Relaxed structures from a DFT study of one Fe atom on free-standing graphene with a single C vacancy

They can include metastable forms and reference structures, such as a clean host or a free molecule. Learned potentials proposed many of the starting structures, and made any amorphous part.

A slab (C71Fe, net moment 4 μB), relaxed in r2SCAN+rVV10:
72
Lattice="14.7285 0 0 -7.3642 12.7552 0 0 0 14" pbc="T T F"
C 4.917 0.002 6.336
C 7.363 0.001 6.27
C 9.81 0.002 6.341
C 4.912 1.418 6.345
C 7.362 1.418 6.275
C 9.813 1.419 6.335
C 6.136 2.127 6.294
C 8.589 2.128 6.285
C 6.136 3.544 6.292
C 8.589 3.544 6.278
C 11.041 3.546 6.335
C 4.908 4.252 6.312
C 7.362 4.253 6.277
C 9.815 4.253 6.285
C 12.267 4.258 6.34
C -2.457 5.671 6.284
C -0.001 5.672 6.319
C 2.454 5.671 6.317
C 4.908 5.669 6.305
C 7.362 5.669 6.292
C 9.817 5.669 6.274
C -1.229 6.379 6.279
C 1.226 6.379 6.299
C 3.681 6.378 6.305
C 6.135 6.378 6.312
C 8.589 6.377 6.294
C 11.044 6.377 6.269
C -3.681 7.792 6.279
C -1.228 7.795 6.255
C 1.226 7.795 6.273
C 3.679 7.794 6.317
C 8.591 7.792 6.345
C -2.455 8.502 6.266
C -0.001 8.504 6.256
C 2.452 8.503 6.299
C 9.821 8.495 6.336
C -2.452 9.919 6.289
C 0 9.92 6.255
C 2.451 9.92 6.32
C -1.227 10.629 6.267
C 1.225 10.629 6.28
C -1.225 12.046 6.279
C 1.224 12.046 6.285
C 3.682 2.127 6.414
C 11.041 2.129 6.394
C 3.683 3.546 6.366
C -1.235 3.558 6.435
C -0.002 4.259 6.41
C 2.457 4.257 6.375
C 6.135 7.792 6.367
C 4.906 8.498 6.375
C 7.363 8.502 6.415
C -4.9 9.907 6.417
C -3.676 10.625 6.374
C 3.674 10.627 6.412
C -3.666 12.045 6.417
C 3.665 12.046 6.437
C 12.257 1.426 6.543
C 1.23 3.556 6.46
C 4.9 9.911 6.461
C 12.243 0.003 6.598
C 2.466 1.422 6.555
C 1.235 2.144 6.612
C 13.483 2.15 6.596
C 7.365 9.908 6.556
C -6.121 10.606 6.586
C 6.124 10.613 6.613
C -4.882 12.752 6.586
C -0.009 1.514 6.812
C -6.053 11.998 6.792
C 6.049 12.006 6.814
Fe -7.353 12.749 7.745

A slab (C71Fe), relaxed in r2SCAN+rVV10:
72
Lattice="14.7285 0 0 -7.3642 12.7552 0 0 0 14" pbc="T T F"
C 4.914 0.001 6.342
C 7.36 0 6.27
C 9.806 0.001 6.331
C 4.911 1.418 6.337
C 7.361 1.417 6.275
C 9.812 1.417 6.339
C 6.135 2.127 6.287
C 8.588 2.127 6.292
C 3.682 3.546 6.34
C 6.135 3.543 6.281
C 8.588 3.543 6.291
C 2.456 4.257 6.348
C 4.908 4.252 6.29
C 7.361 4.252 6.278
C 9.815 4.251 6.311
C -2.459 5.67 6.321
C -0.003 5.67 6.328
C 2.452 5.67 6.293
C 4.907 5.668 6.279
C 7.361 5.668 6.292
C 9.816 5.668 6.305
C -1.231 6.378 6.307
C 1.224 6.378 6.29
C 3.679 6.376 6.276
C 6.134 6.376 6.295
C 8.588 6.377 6.312
C 11.042 6.376 6.308
C -3.684 7.792 6.32
C -1.231 7.794 6.282
C 1.223 7.793 6.265
C 3.676 7.791 6.283
C 6.132 7.791 6.343
C -2.458 8.502 6.305
C -0.004 8.502 6.266
C 2.449 8.501 6.273
C 4.902 8.494 6.334
C -2.456 9.919 6.323
C -0.004 9.919 6.262
C 2.448 9.918 6.291
C -1.23 10.628 6.285
C 1.221 10.628 6.27
C -1.228 12.045 6.287
C 1.22 12.045 6.279
C 3.683 2.128 6.396
C 11.041 2.125 6.408
C 11.041 3.544 6.364
C 1.231 3.556 6.441
C -0.003 4.258 6.416
C 12.266 4.255 6.375
C 8.589 7.791 6.364
C 7.36 8.501 6.409
C 9.817 8.497 6.373
C 4.895 9.906 6.41
C -3.679 10.626 6.409
C 3.671 10.624 6.369
C -3.67 12.045 6.433
C 3.661 12.044 6.408
C 2.467 1.425 6.543
C 12.257 1.421 6.546
C -1.235 3.554 6.461
C -4.904 9.91 6.456
C 7.358 9.907 6.546
C 2.48 0.002 6.592
C 1.24 2.148 6.599
C 13.488 2.142 6.608
C 6.116 10.606 6.575
C 8.599 10.612 6.605
C 4.877 12.752 6.573
C 0.004 1.511 6.812
C -6.053 12.005 6.806
C 6.048 11.997 6.78
Fe 7.345 12.742 7.738

A slab (C71), relaxed in r2SCAN+rVV10:
71
Lattice="14.7285 0 0 -7.3642 12.7552 0 0 0 14" pbc="T T F"
C 9.837 0.006 6.987
C 12.329 0.023 7.007
C 2.425 1.401 7.011
C 4.891 1.407 6.99
C 7.354 1.414 6.979
C 9.811 1.42 6.989
C 12.255 1.443 7.009
C -0.066 1.483 7.021
C 1.185 2.102 7.016
C 3.651 2.109 6.999
C 6.12 2.118 6.982
C 8.582 2.123 6.982
C 11.037 2.133 6.999
C 13.475 2.158 7.015
C 1.206 3.539 7.007
C 3.663 3.534 6.994
C 6.122 3.536 6.983
C 8.581 3.541 6.984
C -1.243 3.574 7.009
C 11.036 3.554 6.997
C 2.439 4.247 6.998
C 4.892 4.243 6.987
C 7.352 4.246 6.984
C -0.009 4.262 7.005
C 9.81 4.253 6.991
C 12.26 4.268 7.001
C -2.458 5.679 6.995
C 0 5.68 6.994
C 2.45 5.669 6.991
C 4.9 5.664 6.989
C 7.356 5.663 6.99
C 9.815 5.668 6.994
C -1.227 6.385 6.991
C 1.228 6.385 6.988
C 3.68 6.382 6.989
C 6.129 6.373 6.992
C 8.587 6.371 6.995
C 11.043 6.377 6.995
C -3.676 7.789 6.997
C -1.221 7.8 6.985
C 1.235 7.803 6.982
C 3.691 7.805 6.989
C 6.134 7.789 7
C 8.595 7.783 7.004
C -2.449 8.502 6.99
C 0.008 8.509 6.98
C 2.465 8.514 6.984
C 4.922 8.518 6.997
C 7.365 8.495 7.008
C 9.826 8.485 7.005
C -4.891 9.894 7.011
C -2.446 9.916 6.991
C 0.01 9.925 6.978
C 2.47 9.931 6.984
C 4.935 9.947 7.002
C 7.376 9.895 7.016
C -3.678 10.618 7.003
C -1.221 10.628 6.982
C 1.241 10.634 6.978
C 3.707 10.645 6.994
C 8.606 10.593 7.019
C 6.184 10.67 7.012
C -6.111 11.959 7.022
C -3.696 12.031 7.004
C -1.23 12.044 6.982
C 1.24 12.051 6.979
C 3.716 12.058 6.996
C 6.178 12.073 7.013
C -4.951 12.732 7.015
C -2.467 12.746 6.991
C 0.001 12.754 6.978
